Relaxed structures: Pnnm PtGe2(110) on P4/nmm LaCuOSe(100)

3 cells of PtGe2(110) on 2 of LaCuOSe(100), with [1-10] along [010]; the film is strained by −0.8% and −4.6% in the plane and +2.0% along its normal. The learned potential PET-MAD placed the film on the substrate, for up to three pairs of terminations. DFT then relaxed up to 6 Å on each side of the interface, with the rest of the substrate held and the rest of the film rigid, and the same atoms of each slab alone.

The interface (18 Cu, 36 Ge, 18 La, 18 O, 18 Pt and 18 Se atoms), relaxed in r2SCAN+rVV10:
126
Lattice="8.0851 0 0 0 8.7482 0 0 0 43.2" pbc="T T F"
Se 2.026 7.376 6.735
Se 6.069 7.376 6.735
O 0.002 3.959 6.799
O 4.044 3.959 6.799
La 2.023 2.94 6.978
La 6.065 2.94 6.978
Cu 0.007 8.452 7.328
Cu 4.05 8.452 7.328
La 0.001 5.516 8.665
La 4.043 5.516 8.665
O 2.022 4.322 8.764
O 6.065 4.322 8.764
Cu 2.028 8.581 8.922
Cu 6.071 8.581 8.922
Se 0.005 1.455 8.972
Se 4.048 1.455 8.972
O 0.001 4.395 10.814
O 4.043 4.395 10.814
La 2.022 3.161 10.893
La 6.065 3.161 10.893
Se 2.024 7.193 10.897
Se 6.067 7.193 10.897
Cu 0.005 8.653 10.916
Cu 4.048 8.653 10.916
Cu 2.021 0 12.877
Cu 6.064 0 12.877
Se 0 1.47 12.877
Se 4.043 1.47 12.877
O 2.021 4.374 12.877
O 6.064 4.374 12.877
La 0 5.61 12.877
La 4.043 5.61 12.877
Cu 0 0 14.899
Cu 4.043 0 14.899
La 2.021 3.139 14.899
La 6.064 3.139 14.899
O 0 4.374 14.899
O 4.043 4.374 14.899
Se 2.021 7.278 14.899
Se 6.064 7.278 14.899
Cu 2.021 0 16.92
Cu 6.064 0 16.92
Se 0 1.47 16.92
Se 4.043 1.47 16.92
O 2.021 4.374 16.92
O 6.064 4.374 16.92
La 0 5.61 16.92
La 4.043 5.61 16.92
La 2.023 3.155 18.948
La 6.053 3.151 18.944
Se 2.021 7.206 18.878
Se 6.061 7.194 18.852
Cu 0.002 8.671 18.874
Cu 4.035 8.677 18.883
O 4.04 4.409 18.994
O 8.079 4.39 19.011
Cu 6.049 0.002 20.687
Cu 2.021 8.702 20.808
Se 0.009 1.455 20.854
Se 4.018 1.453 20.871
O 2.058 4.277 21.107
O 6.011 4.263 21.104
La 8.063 5.538 21.098
La 4.044 5.56 21.066
Se 2.019 7.298 22.749
Se 6.008 7.442 22.688
La 6.044 2.719 22.898
La 2.005 2.805 22.924
Cu 0.026 8.723 22.923
Cu 3.961 8.677 23.048
O 8.062 4.16 23.128
O 4.07 3.781 23.484
Ge 8.048 4.86 24.914
Ge 0.016 1.609 25.046
Ge 0.019 7.602 25.124
Ge 4.011 0.562 25.363
Ge 4.002 3.558 25.421
Ge 4.035 6.429 25.791
Pt 1.644 3.408 26.199
Pt 5.878 1.959 26.366
Pt 5.904 4.856 26.416
Pt 1.786 0.533 26.489
Pt 1.746 6.304 26.526
Pt 5.907 7.835 26.52
Ge 7.611 3.409 27.444
Ge 7.602 0.546 27.505
Ge 7.578 6.321 27.541
Ge 2.429 2.028 28.369
Ge 2.393 4.762 28.376
Ge 2.399 7.81 28.397
Ge 4.844 1.97 28.712
Ge 4.811 4.859 28.73
Ge 4.809 7.801 28.768
Ge 7.72 0.513 29.908
Ge 7.719 3.419 29.866
Ge 7.71 6.329 29.917
Pt 5.469 0.498 30.736
Pt 1.426 1.958 30.736
Pt 5.469 3.414 30.736
Pt 1.426 4.874 30.736
Pt 5.469 6.33 30.736
Pt 1.426 7.79 30.736
Ge 3.216 0.499 31.576
Ge 3.216 3.416 31.576
Ge 3.216 6.332 31.576
Ge 6.12 1.955 32.736
Ge 6.12 4.871 32.736
Ge 6.12 7.787 32.736
Ge 0.448 1.953 33.065
Ge 0.448 4.869 33.065
Ge 0.448 7.785 33.065
Ge 3.329 0.494 34.003
Ge 3.329 3.41 34.003
Ge 3.329 6.326 34.003
Pt 1.106 0.497 35.024
Pt 5.049 1.953 35.033
Pt 1.106 3.413 35.024
Pt 5.049 4.869 35.033
Pt 1.106 6.329 35.024
Pt 5.049 7.785 35.033
Ge 6.905 0.495 35.778
Ge 6.905 3.411 35.778
Ge 6.905 6.327 35.778
Ge 2.799 1.954 36.502
Ge 2.799 4.87 36.502
Ge 2.799 7.786 36.502

The strained slab of Pnnm PtGe2(110) alone (36 Ge and 18 Pt atoms), relaxed in r2SCAN+rVV10:
54
Lattice="8.0851 0 0 0 8.7482 0 0 0 25.6" pbc="T T F"
Ge 0.015 1.925 7.089
Ge 0.015 4.841 7.089
Ge 0.015 7.757 7.089
Ge 3.99 0.467 7.716
Ge 3.99 3.383 7.716
Ge 3.99 6.299 7.716
Pt 1.711 0.467 8.499
Pt 5.86 1.925 8.513
Pt 1.711 3.383 8.5
Pt 5.86 4.841 8.513
Pt 1.711 6.3 8.499
Pt 5.86 7.757 8.513
Ge 7.577 0.467 9.525
Ge 7.577 3.383 9.525
Ge 7.577 6.299 9.525
Ge 2.378 1.926 10.464
Ge 2.378 4.842 10.464
Ge 2.378 7.758 10.464
Ge 4.787 1.925 10.821
Ge 4.787 4.841 10.821
Ge 4.787 7.757 10.821
Ge 7.687 0.468 11.942
Ge 7.687 3.384 11.942
Ge 7.687 6.3 11.942
Pt 5.441 0.466 12.804
Pt 1.397 1.927 12.804
Pt 5.441 3.382 12.804
Pt 1.397 4.843 12.804
Pt 5.441 6.298 12.804
Pt 1.397 7.759 12.804
Ge 3.188 0.468 13.645
Ge 3.188 3.384 13.645
Ge 3.188 6.3 13.645
Ge 6.091 1.923 14.804
Ge 6.091 4.839 14.804
Ge 6.091 7.755 14.804
Ge 0.42 1.922 15.133
Ge 0.42 4.838 15.133
Ge 0.42 7.754 15.133
Ge 3.301 0.463 16.072
Ge 3.301 3.379 16.072
Ge 3.301 6.295 16.072
Pt 1.077 0.466 17.092
Pt 5.021 1.921 17.101
Pt 1.077 3.382 17.092
Pt 5.021 4.837 17.101
Pt 1.077 6.298 17.092
Pt 5.021 7.753 17.101
Ge 6.877 0.464 17.846
Ge 6.877 3.38 17.846
Ge 6.877 6.296 17.846
Ge 2.77 1.922 18.57
Ge 2.77 4.838 18.57
Ge 2.77 7.755 18.57
